Relaxed structures from a DFT study of HfCp2Me2 adsorbed on Si(100)-(2×1), with one H on each dimer atom

They can include metastable forms and reference structures, such as a clean host or a free molecule. Learned potentials proposed many of the starting structures, and made any amorphous part.

A slab (C12H40HfSi56), relaxed in r2SCAN+rVV10 with the first 32 atoms held:
109
Lattice="10.8715 0 0 0 10.8715 0 0 0 31" pbc="T T F"
H 0.806 0.806 5.006
H 6.239 0.804 5
H 1.912 1.912 5.006
H 7.35 1.914 5
H 3.524 3.524 5.006
H 8.957 3.522 5
H 4.63 4.63 5.006
H 10.068 4.632 5
H 0.804 6.239 5
H 6.242 6.242 5.006
H 7.348 7.348 5.006
H 1.914 7.35 5
H 3.522 8.957 5
H 8.959 8.959 5.006
H 4.632 10.068 5
H 10.066 10.066 5.006
Si 0 0 5.928
Si 5.436 0 5.928
Si 2.718 2.718 5.928
Si 8.154 2.718 5.928
Si 0 5.436 5.928
Si 5.436 5.436 5.928
Si 2.718 8.154 5.928
Si 8.154 8.154 5.928
Si 4.077 1.359 7.287
Si 9.513 1.359 7.287
Si 1.359 4.077 7.287
Si 6.795 4.077 7.287
Si 4.077 6.795 7.287
Si 9.513 6.795 7.287
Si 1.359 9.513 7.287
Si 6.795 9.513 7.287
Si 8.129 0.023 8.642
Si 5.459 2.693 8.643
Si 10.85 2.74 8.644
Si 8.177 5.413 8.645
Si 2.695 5.458 8.642
Si 0.023 8.131 8.643
Si 5.412 8.178 8.644
Si 2.742 10.848 8.646
Si 1.36 1.359 9.92
Si 4.076 4.074 9.915
Si 6.794 6.797 9.918
Si 9.508 9.511 9.915
Si 6.79 1.353 10.084
Si 9.514 4.075 10.083
Si 1.361 6.795 10.082
Si 4.079 9.513 10.088
Si 2.721 2.717 11.238
Si 5.434 5.435 11.227
Si 8.149 8.158 11.237
Si 10.866 10.87 11.228
Si 8.152 2.711 11.477
Si 0.004 5.436 11.481
Si 2.72 8.151 11.485
Si 5.436 10.868 11.496
Si 9.581 1.276 12.721
Si 4.002 1.435 12.735
Si 1.438 4.005 12.726
Si 6.72 4.149 12.71
Si 4.154 6.712 12.726
Si 9.438 6.869 12.716
Si 6.871 9.434 12.745
Si 1.276 9.584 12.717
Si 2.187 0.515 13.923
Si 0.493 2.219 13.932
Si 4.938 3.229 13.943
Si 7.656 5.928 13.931
Si 5.954 7.623 13.939
Si 10.363 8.654 13.941
Si 3.227 4.927 13.954
Si 8.665 10.362 13.957
H 2.53 0.145 15.324
H 0.124 2.587 15.333
H 5.343 2.864 15.332
H 2.854 5.306 15.35
H 8.031 5.549 15.326
H 5.587 7.955 15.343
H 10.745 8.26 15.329
H 8.308 10.744 15.354
H 4.891 10.698 15.574
H 3.276 8.637 15.811
H 3.342 2.234 16.475
H 5.969 9.813 16.644
C 5.317 10.693 16.584
H 5.953 0.708 16.667
C 3.046 8.623 16.866
H 1.119 9.731 16.967
C 3.254 2.011 17.527
C 1.918 9.216 17.477
H 1.175 1.245 17.702
H 4.783 7.544 17.735
C 3.836 8.04 17.879
C 2.12 1.474 18.17
H 5.272 2.532 18.305
Hf 3.863 10.551 18.293
C 4.272 2.174 18.495
C 2.008 8.987 18.873
C 3.193 8.258 19.118
C 2.438 1.299 19.541
H 5.958 9.206 19.618
H 1.291 9.303 19.615
C 3.766 1.744 19.739
H 6.184 0.079 19.815
C 5.439 10.146 19.835
H 3.559 7.945 20.083
H 1.777 0.915 20.303
H 4.302 1.731 20.674
H 5.074 10.078 20.865

A slab (C12H40HfSi56), relaxed in r2SCAN+rVV10 with the first 32 atoms held:
109
Lattice="10.8715 0 0 0 10.8715 0 0 0 31" pbc="T T F"
H 0.806 0.806 5.006
H 6.239 0.804 5
H 1.912 1.912 5.006
H 7.35 1.914 5
H 3.524 3.524 5.006
H 8.957 3.522 5
H 4.63 4.63 5.006
H 10.068 4.632 5
H 0.804 6.239 5
H 6.242 6.242 5.006
H 7.348 7.348 5.006
H 1.914 7.35 5
H 3.522 8.957 5
H 8.959 8.959 5.006
H 4.632 10.068 5
H 10.066 10.066 5.006
Si 0 0 5.928
Si 5.436 0 5.928
Si 2.718 2.718 5.928
Si 8.154 2.718 5.928
Si 0 5.436 5.928
Si 5.436 5.436 5.928
Si 2.718 8.154 5.928
Si 8.154 8.154 5.928
Si 4.077 1.359 7.287
Si 9.513 1.359 7.287
Si 1.359 4.077 7.287
Si 6.795 4.077 7.287
Si 4.077 6.795 7.287
Si 9.513 6.795 7.287
Si 1.359 9.513 7.287
Si 6.795 9.513 7.287
Si 8.13 0.022 8.645
Si 5.458 2.695 8.645
Si 10.848 2.745 8.642
Si 8.177 5.414 8.643
Si 2.693 5.46 8.644
Si 0.023 8.131 8.646
Si 5.414 8.177 8.643
Si 2.741 10.849 8.643
Si 1.36 1.364 9.913
Si 4.074 4.078 9.917
Si 6.796 6.795 9.918
Si 9.511 9.511 9.922
Si 6.795 1.358 10.084
Si 9.515 4.081 10.085
Si 1.358 6.795 10.088
Si 4.077 9.512 10.083
Si 0 0.009 11.225
Si 2.716 2.72 11.235
Si 5.431 5.439 11.229
Si 8.154 8.15 11.241
Si 8.155 2.721 11.479
Si 0.001 5.437 11.494
Si 2.721 8.153 11.485
Si 5.434 10.869 11.485
Si 9.591 1.29 12.721
Si 4.001 1.436 12.723
Si 1.437 4 12.734
Si 6.717 4.155 12.713
Si 4.155 6.718 12.73
Si 9.436 6.871 12.743
Si 6.865 9.43 12.729
Si 1.286 9.6 12.711
Si 2.21 0.511 13.942
Si 4.936 3.223 13.938
Si 3.233 4.923 13.948
Si 7.638 5.934 13.949
Si 10.367 8.685 13.931
Si 8.653 10.376 13.932
Si 0.504 2.212 13.955
Si 5.941 7.644 13.96
H 2.595 0.124 15.333
H 0.124 2.586 15.35
H 5.32 2.845 15.331
H 2.868 5.285 15.348
H 8 5.512 15.332
H 10.773 8.35 15.325
H 8.264 10.762 15.321
H 5.556 8.021 15.352
H 10.268 6.008 16.008
H 8.555 8.07 16.362
H 1.716 7.222 16.596
C 10.785 5.967 16.954
H 9.78 10.434 17.014
H 1.464 9.641 17.184
C 1.125 6.621 17.269
C 8.393 7.84 17.423
H 7.875 6.876 17.459
H 7.708 8.604 17.807
C 10.307 10.178 17.92
C 0.775 9.743 18.009
C 10.345 5.283 18.108
H 9.427 4.721 18.199
C 1.439 6.329 18.622
Hf 10.269 7.764 18.659
C 0.418 5.498 19.135
H 2.313 6.667 19.157
C 9.761 10.182 19.223
C 1.059 9.481 19.374
H 8.742 10.428 19.481
H 2.005 9.148 19.773
H 0.355 5.118 20.142
C 10.765 9.762 20.122
H 8.719 6.247 20.452
C 9.251 7.197 20.573
H 8.516 7.96 20.852
H 10.652 9.646 21.188
H 9.921 7.076 21.431

A slab (C12H40HfSi56), relaxed in r2SCAN+rVV10 with the first 32 atoms held:
109
Lattice="10.8715 0 0 0 10.8715 0 0 0 31" pbc="T T F"
H 0.806 0.806 5.006
H 6.239 0.804 5
H 1.912 1.912 5.006
H 7.35 1.914 5
H 3.524 3.524 5.006
H 8.957 3.522 5
H 4.63 4.63 5.006
H 10.068 4.632 5
H 0.804 6.239 5
H 6.242 6.242 5.006
H 7.348 7.348 5.006
H 1.914 7.35 5
H 3.522 8.957 5
H 8.959 8.959 5.006
H 4.632 10.068 5
H 10.066 10.066 5.006
Si 0 0 5.928
Si 5.436 0 5.928
Si 2.718 2.718 5.928
Si 8.154 2.718 5.928
Si 0 5.436 5.928
Si 5.436 5.436 5.928
Si 2.718 8.154 5.928
Si 8.154 8.154 5.928
Si 4.077 1.359 7.287
Si 9.513 1.359 7.287
Si 1.359 4.077 7.287
Si 6.795 4.077 7.287
Si 4.077 6.795 7.287
Si 9.513 6.795 7.287
Si 1.359 9.513 7.287
Si 6.795 9.513 7.287
Si 8.131 0.024 8.645
Si 5.461 2.695 8.643
Si 10.847 2.742 8.644
Si 8.177 5.411 8.642
Si 2.695 5.461 8.645
Si 0.023 8.133 8.644
Si 5.411 8.178 8.643
Si 2.739 10.849 8.643
Si 1.357 1.359 9.917
Si 4.08 4.079 9.915
Si 6.793 6.792 9.913
Si 9.514 9.515 9.921
Si 6.796 1.361 10.086
Si 9.511 4.077 10.084
Si 1.359 6.799 10.085
Si 4.073 9.514 10.083
Si 0 0.003 11.242
Si 2.721 2.718 11.224
Si 5.437 5.438 11.235
Si 8.153 8.148 11.226
Si 5.431 0.002 11.48
Si 8.153 2.721 11.49
Si 10.868 5.439 11.481
Si 2.715 8.159 11.49
Si 9.589 1.288 12.736
Si 3.995 1.436 12.722
Si 1.437 4.003 12.708
Si 6.718 4.158 12.732
Si 4.154 6.722 12.727
Si 9.432 6.87 12.726
Si 6.864 9.429 12.708
Si 1.282 9.595 12.738
Si 0.518 2.224 13.942
Si 4.919 3.23 13.936
Si 3.218 4.932 13.936
Si 5.945 7.648 13.946
Si 10.359 8.66 13.946
Si 8.647 10.357 13.927
Si 2.213 0.514 13.958
Si 7.648 5.944 13.957
H 2.605 0.143 15.349
H 0.158 2.648 15.324
H 5.282 2.862 15.334
H 2.835 5.302 15.332
H 5.567 8.037 15.338
H 10.73 8.276 15.34
H 8.228 10.723 15.31
H 8.028 5.568 15.351
H 8.625 2.246 15.818
H 10.465 0.158 16.263
C 8.383 2.474 16.846
H 6.317 1.68 17.06
H 8.987 8.817 17.073
H 6.607 10.052 17.074
C 10.693 0.313 17.325
H 0.521 1.154 17.374
C 7.171 2.169 17.501
H 10.246 3.438 17.587
H 0.351 10.289 17.668
C 9.238 3.106 17.779
C 8.469 9.198 17.941
C 7.224 9.866 17.939
Hf 8.894 0.727 18.608
C 7.278 2.607 18.844
C 8.553 3.197 19.008
C 8.938 9.153 19.27
C 6.92 10.225 19.277
H 6.515 2.522 19.603
H 9.884 8.746 19.594
H 6.032 10.74 19.609
H 8.94 3.622 19.92
C 7.98 9.78 20.098
H 10.799 1.886 20.316
C 10.062 1.092 20.485
H 10.607 0.191 20.784
H 8.061 9.921 21.164
H 9.459 1.4 21.346
